Relaxed point defects in MgAl2GeN4 (I-42m)

Each is one defect in a periodic cell, named by the atoms that it adds and removes. Nearby atoms may have rearranged, and its site needn't be the most stable one. Unless it was free, the lattice is the bulk crystal's, which may come from another functional.

One interstitial N atom (Al20Ge10Mg10N41, charge -3), loosely relaxed in r2SCAN:
81
Lattice="-4.5015 0 8.7155 -9.0029 4.5015 0 -6.7522 -6.7522 -4.3577" pbc="T T T"
N -10.024 -3.567 -3.259
N -7.92 -5.628 -3.194
Al -8.875 -2.381 -2.304
Al -11.246 -4.492 -2.154
Al -6.695 -4.536 -2.199
Al -13.444 -2.209 -2.134
Al -11.236 0.018 -1.952
N -3.467 -3.033 -1.362
N -10.019 -1.441 -1.361
N -7.732 -3.376 -1.172
N -5.79 -1.146 -1.178
N -10.195 -5.711 -1.139
N -12.271 -3.274 -1.131
N -14.651 -1.182 -1.108
N -7.828 1.207 -1.129
Mg -9.008 -4.469 -0.002
Ge -6.759 -2.255 -0.02
Ge -11.232 -2.075 0.015
Mg -4.519 -0.065 0.002
Mg -13.341 0.019 0.014
N -11.255 0.001 -0.003
Mg -9.156 0.009 0.009
Ge -11.261 2.109 -0.006
Ge -6.761 2.241 0.026
Mg -8.994 4.449 -0.018
Mg -13.447 -4.437 0.067
Ge -15.727 -2.194 0.06
N -5.702 -3.305 1.139
N -7.798 -1.185 1.134
N -14.777 -3.353 1.193
N -10.19 -3.281 1.17
N -16.809 -1.164 1.184
N -3.311 -1.219 1.168
N -5.69 1.189 1.16
N -7.718 3.38 1.164
N -10.049 1.479 1.35
N -12.46 -1.448 1.384
Al -11.262 0.023 1.944
Al -11.234 -4.502 2.177
Al -17.988 -2.258 2.189
Al -4.514 -2.256 2.174
Al -8.986 -2.233 2.165
Al -15.746 0.012 2.204
Al -6.76 0.012 2.191
Al -2.239 -0.044 2.19
Al -13.63 -2.372 2.308
Al -8.882 2.407 2.276
N -10.029 -0.983 3.108
N -10.032 -5.564 3.215
N -12.495 -3.577 3.237
N -16.951 -3.46 3.241
N -7.941 -3.432 3.223
N -5.57 -1.063 3.231
N -12.484 1.028 3.162
N -7.87 1.132 3.245
N -14.639 -1.081 3.283
N -10.019 3.536 3.29
Mg -11.27 -2.221 4.154
Ge -13.517 -0.013 4.347
Ge -9.026 0.076 4.272
Mg -11.258 2.237 4.271
Ge -13.506 -4.641 4.351
Ge -8.987 -4.49 4.377
Mg -6.768 -2.274 4.432
Ge -4.499 -0.01 4.363
Mg -15.773 -2.252 4.486
N -10.133 -3.42 5.403
N -12.398 -1.088 5.403
N -8.008 -0.977 5.407
N -14.529 1.034 5.543
N -5.537 1.034 5.525
N -10.111 1.058 5.476
N -12.428 3.439 5.497
N -16.95 -0.991 5.569
Al -9.14 -2.127 6.404
Al -6.778 -0.052 6.512
Al -11.326 0.012 6.505
Al -13.506 2.25 6.541
Al -9.058 2.203 6.544
N -5.708 -1.218 7.543
N -7.845 1.12 7.542

One interstitial N atom (Al20Ge10Mg10N41, charge -1), loosely relaxed in r2SCAN:
81
Lattice="-4.5015 0 8.7155 -9.0029 4.5015 0 -6.7522 -6.7522 -4.3577" pbc="T T T"
N -7.923 -5.536 -3.242
N -10.056 -3.479 -3.238
Al -11.263 -4.531 -2.224
Al -6.72 -4.501 -2.202
Al -13.518 -2.27 -2.197
Al -9.004 -2.32 -2.175
Al -11.349 -0.04 -2.09
N -10.188 -5.684 -1.186
N -12.317 -3.348 -1.193
N -7.78 -3.332 -1.157
N -10.222 -1.273 -1.165
N -14.672 -1.186 -1.156
N -5.707 -1.197 -1.197
N -12.363 1.204 -1.108
Mg -8.957 -0.025 -0.143
Mg -4.515 0.029 -0.073
Ge -6.768 2.262 -0.058
Mg -8.976 -4.53 -0.022
Ge -11.25 -2.336 -0.03
Ge -6.727 -2.258 -0.026
Ge -15.742 -2.24 -0.031
Ge -11.253 2.273 -0.029
Mg -13.491 0.007 0.068
N -10.094 1.187 0.971
N -14.698 -3.3 1.113
N -10.171 -3.345 1.128
N -12.275 -1.277 1.108
N -16.773 -1.19 1.136
N -7.803 -1.202 1.093
N -3.295 -1.096 1.054
N -5.719 1.212 1.081
N -7.809 3.306 1.109
N -5.698 -3.28 1.156
Al -11.091 -0.082 2
Al -8.953 -2.288 2.144
Al -6.779 0.034 2.12
Al -2.241 0.019 2.132
Al -9.033 2.247 2.119
Al -11.241 -4.51 2.164
Al -13.491 -2.272 2.165
Al -17.995 -2.22 2.156
Al -4.465 -2.198 2.164
Al -15.72 0.001 2.177
N -12.03 1.23 2.713
N -5.578 -0.943 3.148
N -10.034 -5.536 3.201
N -12.439 -3.458 3.19
N -7.911 -3.463 3.205
N -16.958 -3.447 3.161
N -14.569 -1.113 3.206
N -10.004 -1.105 3.158
N -7.981 1.064 3.159
N -10.038 3.484 3.171
N -13.028 1.352 3.793
Ge -13.495 -4.511 4.323
Ge -8.984 -4.494 4.35
Mg -15.783 -2.288 4.349
Mg -6.657 -2.264 4.322
Mg -11.249 -2.244 4.323
Ge -8.995 -0.014 4.308
Ge -4.503 0.032 4.324
Mg -6.773 2.234 4.323
Mg -11.277 2.269 4.312
Ge -13.701 -0.109 4.543
N -10.052 1.04 5.45
N -10.039 -3.438 5.482
N -16.972 -1.076 5.503
N -12.471 -1.117 5.529
N -7.935 -1.057 5.464
N -5.556 1.078 5.484
N -12.451 3.529 5.503
N -14.7 1.001 5.678
Al -8.988 -2.247 6.515
Al -11.252 -0.002 6.474
Al -6.75 0.007 6.497
Al -13.509 2.251 6.472
Al -9.011 2.256 6.482
N -5.703 -1.181 7.516
N -12.277 1.213 7.48
N -7.803 1.223 7.51
Mg -4.5 0 8.67

One interstitial N atom (Al20Ge10Mg10N41, charge +1, atomic moments summing to 1.4 μB), loosely relaxed in r2SCAN:
81
Lattice="-4.5015 0 8.7155 -9.0029 4.5015 0 -6.7522 -6.7522 -4.3577" pbc="T T T"
N -7.928 -5.588 -3.195
N -10.033 -3.479 -3.227
Al -8.914 -2.264 -2.282
Al -11.238 -4.544 -2.221
Al -6.742 -4.505 -2.198
Al -13.502 -2.224 -2.189
Al -11.226 0.045 -2.228
N -10.087 -1.186 -1.306
N -10.187 -5.7 -1.16
N -12.278 -3.305 -1.201
N -7.787 -3.305 -1.169
N -5.699 -1.197 -1.171
N -12.268 1.267 -1.209
N -14.693 -1.202 -1.138
Ge -11.036 -2.341 -0.244
Mg -13.56 0.136 -0.139
Mg -13.484 -4.475 -0.003
Mg -8.97 -4.518 -0.013
Ge -15.753 -2.24 0.012
Ge -6.749 -2.24 -0.019
Mg -8.986 0.022 -0.037
Mg -4.503 -0.016 -0.016
Ge -11.231 2.295 -0.029
Ge -6.747 2.253 -0.018
N -11.934 -0.896 0.642
N -10.2 -3.272 1.119
N -5.695 -3.296 1.149
N -7.797 -1.184 1.12
N -3.289 -1.193 1.138
N -5.698 1.194 1.12
N -10.144 1.273 1.121
N -7.77 3.328 1.133
N -14.73 -3.329 1.157
N -16.791 -1.189 1.154
N -12.532 -1.249 1.735
Al -11.26 -4.495 2.159
Al -17.996 -2.232 2.178
Al -8.98 -2.221 2.156
Al -4.498 -2.225 2.164
Al -15.762 0.011 2.192
Al -6.747 0.014 2.161
Al -2.235 -0.017 2.185
Al -8.957 2.302 2.172
Al -11.122 0.168 2.257
Al -13.747 -2.423 2.432
N -10.043 -5.521 3.19
N -12.465 -3.51 3.246
N -16.947 -3.443 3.204
N -7.957 -3.421 3.195
N -10.016 -1.013 3.178
N -5.546 -1.03 3.188
N -12.446 1.091 3.201
N -7.929 1.083 3.192
N -10.033 3.455 3.22
N -14.654 -1.047 3.311
Ge -9.002 -4.473 4.346
Mg -20.229 -2.24 4.336
Mg -11.229 -2.239 4.29
Mg -6.739 -2.228 4.336
Ge -13.498 0.017 4.347
Ge -8.966 0.031 4.345
Ge -4.495 0.012 4.343
Ge -13.498 -4.578 4.381
Mg -15.822 -2.261 4.447
Mg -11.246 2.287 4.38
N -12.403 -1.041 5.432
N -10.056 -3.431 5.494
N -16.974 -1.006 5.529
N -7.933 -1.026 5.477
N -10.052 1.049 5.484
N -14.526 1.09 5.478
N -5.543 1.07 5.484
N -12.443 3.483 5.501
Al -8.995 -2.211 6.491
Al -11.246 0.001 6.508
Al -6.736 0.013 6.513
Al -9.029 2.218 6.541
Al -13.488 2.279 6.519
N -5.678 -1.168 7.544
N -12.29 1.213 7.535
N -7.806 1.18 7.557

One interstitial N atom (Al20Ge10Mg10N41, charge +3), loosely relaxed in r2SCAN:
81
Lattice="-4.5015 0 8.7155 -9.0029 4.5015 0 -6.7522 -6.7522 -4.3577" pbc="T T T"
N -7.988 -5.544 -3.217
N -10.081 -3.454 -3.224
Al -7.021 -4.224 -2.385
Al -13.174 -2.526 -2.431
Al -11.21 -4.581 -2.191
Al -9.082 -2.191 -2.203
Al -11.258 0.026 -2.188
N -5.737 -1.204 -1.16
N -12.307 1.225 -1.165
N -7.837 1.179 -1.163
N -10.192 -5.732 -1.129
N -12.234 -3.386 -1.133
N -7.904 -3.233 -1.138
N -13.926 -1.212 -1.132
N -10.257 -1.179 -1.148
N -15.05 -0.952 -1.064
Mg -9.049 -4.489 0.012
Ge -11.233 -2.268 0.009
Ge -6.8 -2.209 -0.005
Mg -9.029 -0.002 0.002
Mg -4.528 -0.031 -0.005
Mg -0.02 0 0.014
Ge -6.766 2.185 -0.033
Ge -11.235 2.286 0.004
Ge -16.041 -2.488 0.291
Mg -13.269 0.269 0.295
N -5.767 -3.275 1.149
N -5.711 1.184 1.145
N -7.792 3.292 1.145
N -14.719 -3.335 1.183
N -10.215 -3.3 1.173
N -16.886 -1.19 1.217
N -12.293 -1.231 1.164
N -7.828 -1.184 1.158
N -3.313 -1.204 1.157
N -10.206 1.221 1.157
Al -11.28 -4.502 2.179
Al -18.104 -2.274 2.245
Al -13.509 -2.247 2.193
Al -9.012 -2.241 2.182
Al -4.541 -2.204 2.208
Al -15.784 0.029 2.207
Al -11.214 0.008 2.203
Al -6.773 0.001 2.189
Al -2.285 0.009 2.171
Al -8.976 2.229 2.182
N -10.103 -5.549 3.233
N -16.982 -3.468 3.209
N -12.478 -3.451 3.209
N -7.982 -3.445 3.223
N -14.563 -1.031 3.169
N -10.045 -1.039 3.211
N -5.577 -1.035 3.224
N -12.486 1.041 3.157
N -7.96 1.056 3.22
N -10.039 3.475 3.203
Ge -13.559 -4.499 4.313
Ge -9.044 -4.494 4.333
Mg -15.714 -2.26 4.263
Mg -11.27 -2.204 4.303
Ge -13.529 0.01 4.339
Mg -11.322 2.2 4.349
Mg -6.777 -2.238 4.363
Ge -9.003 0.003 4.366
Ge -4.523 -0.002 4.375
Mg -6.751 2.222 4.362
N -10.084 -3.442 5.501
N -12.485 -1.051 5.479
N -7.971 -1.051 5.514
N -16.947 -1.049 5.458
N -10.084 1.047 5.494
N -5.564 1.046 5.521
N -14.573 1.053 5.489
N -12.466 3.438 5.504
Al -9.028 -2.227 6.537
Al -11.287 -0.013 6.52
Al -6.761 -0.013 6.53
Al -13.526 2.24 6.526
Al -9.041 2.174 6.576
N -5.7 -1.197 7.566
N -7.826 1.164 7.569

One interstitial N atom (Al20Ge10Mg10N41, charge -2, atomic moments summing to 0.5 μB), loosely relaxed in r2SCAN:
81
Lattice="-4.5015 0 8.7155 -9.0029 4.5015 0 -6.7522 -6.7522 -4.3577" pbc="T T T"
N -7.923 -5.537 -3.231
N -10.05 -3.497 -3.244
Al -11.255 -4.528 -2.229
Al -6.725 -4.486 -2.201
Al -13.519 -2.264 -2.19
Al -9.018 -2.255 -2.237
Al -11.315 -0.043 -2.123
N -10.191 -5.689 -1.187
N -12.307 -3.348 -1.197
N -7.798 -3.303 -1.183
N -14.686 -1.186 -1.155
N -5.681 -1.182 -1.184
N -10.21 -1.26 -1.139
N -12.365 1.189 -1.105
Mg -8.955 -0.006 -0.139
Ge -6.747 2.279 -0.052
Mg -8.977 -4.517 -0.05
Ge -15.751 -2.252 -0.032
Ge -11.23 -2.335 -0.034
Ge -6.731 -2.244 -0.048
Mg -4.5 0.025 -0.05
Ge -11.262 2.263 -0.022
Mg -13.495 -0.002 0.079
N -10.107 1.184 0.991
N -10.162 -3.356 1.128
N -14.695 -3.328 1.085
N -5.712 -3.267 1.132
N -12.263 -1.291 1.091
N -16.798 -1.189 1.105
N -7.799 -1.193 1.085
N -3.304 -1.123 1.084
N -5.713 1.212 1.085
N -7.805 3.302 1.122
Al -11.104 -0.098 2.007
Al -13.491 -2.28 2.128
Al -8.944 -2.289 2.133
Al -15.72 -0.005 2.139
Al -6.774 0.03 2.117
Al -2.245 0.009 2.136
Al -9.036 2.243 2.126
Al -11.236 -4.516 2.159
Al -17.984 -2.216 2.155
Al -4.483 -2.237 2.194
N -12.087 1.16 2.751
N -14.566 -1.12 3.075
N -9.989 -1.108 3.148
N -5.577 -0.943 3.148
N -10.033 -5.538 3.199
N -12.435 -3.464 3.178
N -7.906 -3.467 3.193
N -16.931 -3.419 3.181
N -7.977 1.056 3.154
N -10.055 3.465 3.176
N -13.099 1.271 3.828
Mg -11.24 -6.741 4.337
Ge -13.492 -4.512 4.322
Ge -8.983 -4.491 4.347
Mg -6.651 -2.262 4.321
Mg -11.243 -2.233 4.31
Ge -9 -0.011 4.311
Ge -4.498 0.023 4.326
Mg -11.322 2.228 4.308
Mg -6.763 2.222 4.308
Mg -15.72 -2.22 4.363
Ge -13.826 -0.204 4.633
N -10.04 -3.432 5.476
N -16.997 -1.07 5.506
N -12.383 -1.099 5.527
N -7.936 -1.052 5.464
N -10.042 1.061 5.45
N -5.553 1.07 5.482
N -12.441 3.531 5.507
N -14.721 1.116 5.727
Al -8.984 -2.249 6.517
Al -11.228 0.011 6.477
Al -6.747 0.002 6.503
Al -13.509 2.282 6.495
Al -9.003 2.266 6.488
N -12.261 1.233 7.491
N -7.801 1.217 7.513
N -5.702 -1.153 7.561

One interstitial N atom (Al20Ge10Mg10N41, atomic moments summing to 0.7 μB), loosely relaxed in r2SCAN:
81
Lattice="-4.5015 0 8.7155 -9.0029 4.5015 0 -6.7522 -6.7522 -4.3577" pbc="T T T"
N -7.935 -5.54 -3.226
N -10.056 -3.468 -3.243
Al -11.26 -4.531 -2.231
Al -6.727 -4.503 -2.195
Al -13.507 -2.263 -2.198
Al -9.003 -2.303 -2.193
Al -11.325 -0.02 -2.114
N -10.2 -5.694 -1.177
N -12.312 -3.353 -1.205
N -7.795 -3.323 -1.174
N -10.209 -1.25 -1.179
N -14.683 -1.198 -1.154
N -5.705 -1.195 -1.183
N -12.344 1.203 -1.107
Ge -11.233 -2.35 -0.065
Mg -8.944 -0.017 -0.14
Mg -4.505 0.023 -0.055
Mg -8.979 -4.531 -0.028
Ge -15.744 -2.252 -0.025
Ge -6.758 -2.25 -0.04
Ge -11.259 2.262 0
Ge -6.753 2.27 -0.047
Mg -13.491 0.006 0.07
N -10.089 1.184 1.012
N -14.694 -3.295 1.129
N -10.166 -3.342 1.122
N -5.738 -3.278 1.135
N -12.261 -1.304 1.072
N -16.784 -1.203 1.136
N -7.814 -1.194 1.097
N -3.302 -1.127 1.107
N -5.716 1.205 1.086
N -7.801 3.311 1.112
Al -11.015 -0.188 1.939
Al -8.944 -2.301 2.145
Al -4.56 -2.156 2.116
Al -6.79 0.04 2.124
Al -2.248 0.021 2.149
Al -9.002 2.253 2.128
Al -11.24 -4.506 2.164
Al -13.473 -2.262 2.165
Al -18.008 -2.224 2.163
Al -15.737 0.002 2.168
N -12.242 0.98 2.485
N -10.041 -5.537 3.205
N -12.433 -3.452 3.196
N -7.916 -3.469 3.209
N -16.952 -3.439 3.163
N -9.984 -1.112 3.177
N -14.525 -1.049 3.207
N -5.614 -0.953 3.165
N -7.973 1.07 3.175
N -10.059 3.448 3.176
N -12.903 1.366 3.627
Mg -11.253 -6.74 4.334
Ge -13.492 -4.504 4.331
Mg -15.764 -2.263 4.337
Mg -11.241 -2.247 4.335
Mg -6.714 -2.242 4.337
Ge -8.979 -0.009 4.323
Ge -4.523 0.029 4.328
Mg -6.762 2.243 4.333
Ge -8.99 -4.496 4.354
Mg -11.25 2.311 4.396
Ge -13.649 -0.059 4.538
N -10.04 -3.442 5.495
N -16.958 -1.063 5.501
N -12.453 -1.081 5.521
N -7.943 -1.051 5.49
N -10.049 1.045 5.453
N -5.558 1.072 5.496
N -12.481 3.504 5.511
N -14.657 1.044 5.632
Al -8.993 -2.25 6.529
Al -11.237 0.008 6.498
Al -6.752 0.011 6.517
Al -13.526 2.279 6.534
Al -8.997 2.258 6.501
N -12.276 1.227 7.491
N -7.801 1.219 7.53
N -5.717 -1.176 7.559

One interstitial N atom (Al20Ge10Mg10N41, charge +2, atomic moments summing to 0.7 μB), loosely relaxed in r2SCAN:
81
Lattice="-4.5015 0 8.7155 -9.0029 4.5015 0 -6.7522 -6.7522 -4.3577" pbc="T T T"
Mg -6.763 -6.749 -4.334
N -7.974 -5.54 -3.202
N -10.069 -3.455 -3.231
Al -13.193 -2.486 -2.378
Al -6.977 -4.264 -2.303
Al -11.202 -4.576 -2.195
Al -9.076 -2.196 -2.201
Al -11.262 0.02 -2.193
N -5.734 -1.202 -1.159
N -12.293 1.237 -1.167
N -7.828 1.185 -1.156
N -10.187 -5.735 -1.133
N -12.209 -3.395 -1.142
N -7.908 -3.215 -1.132
N -14.002 -1.242 -1.142
N -10.251 -1.177 -1.148
N -15.178 -1.022 -0.997
Mg -9.047 -4.489 0.015
Ge -11.235 -2.266 0.002
Ge -6.794 -2.211 0
Mg -9.027 0.003 0.003
Mg -4.519 -0.022 -0.013
Ge -6.763 2.2 -0.021
Ge -11.235 2.284 -0.004
Ge -16.016 -2.419 0.21
Mg -13.312 0.226 0.209
N -5.758 -3.286 1.147
N -3.314 -1.204 1.145
N -5.705 1.183 1.141
N -14.732 -3.309 1.155
N -10.214 -3.295 1.173
N -16.899 -1.196 1.229
N -12.295 -1.22 1.152
N -7.827 -1.185 1.159
N -10.209 1.218 1.152
N -7.783 3.297 1.161
Al -11.276 -4.502 2.179
Al -18.095 -2.272 2.242
Al -13.511 -2.244 2.176
Al -9.014 -2.239 2.188
Al -4.535 -2.214 2.195
Al -15.79 0.02 2.205
Al -11.228 0.009 2.197
Al -6.768 0.003 2.185
Al -2.281 -0.005 2.172
Al -8.988 2.232 2.186
N -10.1 -5.545 3.237
N -16.981 -3.472 3.209
N -12.477 -3.448 3.203
N -7.985 -3.444 3.226
N -14.558 -1.033 3.169
N -10.055 -1.038 3.214
N -5.572 -1.038 3.219
N -12.486 1.044 3.167
N -7.959 1.054 3.221
N -10.078 3.433 3.205
Ge -13.54 -4.5 4.324
Mg -15.716 -2.264 4.267
Mg -11.269 -2.218 4.322
Ge -13.528 0.012 4.34
Ge -9.033 -4.504 4.35
Mg -6.774 -2.239 4.362
Ge -9.007 0.004 4.365
Ge -4.517 -0.005 4.371
Mg -11.316 2.207 4.356
Mg -6.749 2.239 4.354
N -16.92 -1.064 5.438
N -10.081 -3.452 5.515
N -12.486 -1.046 5.481
N -7.97 -1.047 5.513
N -10.078 1.046 5.499
N -14.57 1.056 5.491
N -5.561 1.05 5.511
N -12.471 3.439 5.509
Al -9.022 -2.234 6.538
Al -11.283 -0.009 6.521
Al -6.756 -0.005 6.531
Al -13.523 2.244 6.533
Al -9.033 2.201 6.555
N -5.694 -1.186 7.569
N -7.818 1.183 7.562
